Relaxed surfaces of V2BC (Cmcm)

Miller indices refer to the conventional cell with roughly a = 3.0 Å, b = 16.4 Å, c = 2.9 Å. A slab's termination, or an adsorbate's site, needn't be the most stable one. Unless it was free, the lattice is the bulk crystal's, which may come from another functional.

A (010) slab (4 B, 4 C and 8 V atoms), relaxed in PBEsol:
16
Lattice="2.925 0 0 0 2.9655 0 0 0 29.103" pbc="T T F"
C 0.731 1.483 7.253
V 2.194 0 7.51
V 0.731 1.483 9.272
B 2.194 0 9.909
B 0.731 0 10.945
V 2.194 1.483 11.619
V 0.731 0 13.565
C 2.194 1.483 13.554
C 0.731 0 15.549
V 2.194 1.483 15.538
V 0.731 0 17.483
B 2.194 1.483 18.158
B 0.731 1.483 19.194
V 2.194 0 19.831
V 0.731 1.483 21.593
C 2.194 0 21.85

A (111) slab (10 B, 10 C and 20 V atoms), relaxed in PBEsol:
40
Lattice="4.1653 0 0 -1.0556 8.3139 0 0 0 23.7347" pbc="T T F"
B 3.671 0.287 7.316
V 1.557 0.857 7.415
C 1.603 2.781 7.545
V 3.697 2.787 7.772
C -0.476 4.795 7.792
V 1.607 4.699 8.005
V -0.5 6.729 8.113
B 1.591 7.394 8.07
B 0.574 8.237 9.346
V 3.698 0.582 9.448
V 1.624 2.483 9.718
C 3.708 2.53 9.698
C 1.632 4.483 9.929
V -0.457 4.515 9.965
V 1.628 6.453 10.126
B -0.454 7.107 10.248
B 2.68 7.953 11.419
V 1.645 0.315 11.511
C 1.654 2.249 11.748
V 3.737 2.265 11.752
C -0.427 4.239 11.986
V 1.656 4.223 11.982
V -0.417 6.173 12.223
B 1.657 6.849 12.316
B 0.625 7.695 13.487
V 3.765 0.035 13.609
V 1.685 1.973 13.77
C 3.761 2.006 13.806
V -0.397 4.005 14.017
C 1.684 3.958 14.037
V 1.695 5.907 14.287
B -0.402 6.565 14.389
V 0.672 8.073 15.621
V 3.786 1.789 15.73
B 2.746 7.409 15.665
C 1.703 1.694 15.943
V 1.695 3.701 15.962
C -0.376 3.708 16.19
V -0.33 5.631 16.319
B 1.722 6.201 16.419

A (101) slab (20 B, 20 C and 40 V atoms), relaxed in PBEsol:
80
Lattice="4.1653 0 0 0 16.497 0 0 0 23.9311" pbc="T T F"
C 2.622 3.12 7.233
C 0.539 5.128 7.233
B 0.552 0.623 7.305
V 2.668 1.2 7.33
V 0.585 7.048 7.33
B 2.635 7.625 7.305
V 0.531 3.151 7.462
V 2.614 5.097 7.462
B 3.659 8.732 8.197
C 1.56 11.349 8.23
C 3.643 13.396 8.23
B 1.577 16.013 8.197
V 1.586 9.386 8.326
V 3.669 15.36 8.326
V 3.639 11.42 8.449
V 1.556 13.325 8.449
B 2.595 0.511 9.362
V 0.526 1.177 9.385
C 0.518 3.142 9.403
V 2.605 3.099 9.427
V 0.522 5.15 9.427
C 2.601 5.107 9.403
V 2.609 7.071 9.385
B 0.512 7.737 9.362
B 1.538 8.746 10.395
V 3.621 9.409 10.354
V 1.537 11.351 10.421
C 3.614 11.39 10.387
C 1.531 13.356 10.387
V 3.62 13.395 10.421
V 1.539 15.336 10.354
B 3.621 16 10.395
B 0.488 0.49 11.453
V 2.581 1.174 11.462
V 0.488 3.138 11.475
C 2.572 3.122 11.471
C 0.49 5.126 11.471
V 2.571 5.11 11.475
V 0.498 7.074 11.462
B 2.571 7.759 11.453
B 3.591 8.738 12.478
V 1.499 9.422 12.469
C 1.507 11.371 12.46
V 3.591 11.387 12.456
V 1.508 13.359 12.456
C 3.59 13.375 12.46
V 3.581 15.323 12.469
B 1.509 16.007 12.478
B 2.542 0.497 13.536
C 0.465 3.141 13.545
V 2.542 3.102 13.51
V 0.46 5.146 13.51
C 2.548 5.107 13.545
B 0.459 7.751 13.536
V 0.458 1.161 13.577
V 2.541 7.088 13.577
V 3.553 9.426 14.547
V 1.475 11.347 14.504
C 3.561 11.39 14.528
C 1.478 13.355 14.528
V 3.557 13.398 14.504
V 1.471 15.32 14.547
B 1.485 8.76 14.569
B 3.567 15.986 14.569
V 0.44 3.172 15.482
V 2.523 5.077 15.482
V 2.494 1.137 15.605
V 0.411 7.111 15.605
B 0.42 0.484 15.734
C 2.519 3.101 15.702
C 0.437 5.148 15.702
B 2.503 7.765 15.734
V 3.549 11.4 16.469
V 1.466 13.345 16.469
B 3.527 8.872 16.626
V 1.412 9.449 16.602
V 3.494 15.296 16.602
B 1.444 15.874 16.626
C 1.458 11.369 16.698
C 3.54 13.377 16.698
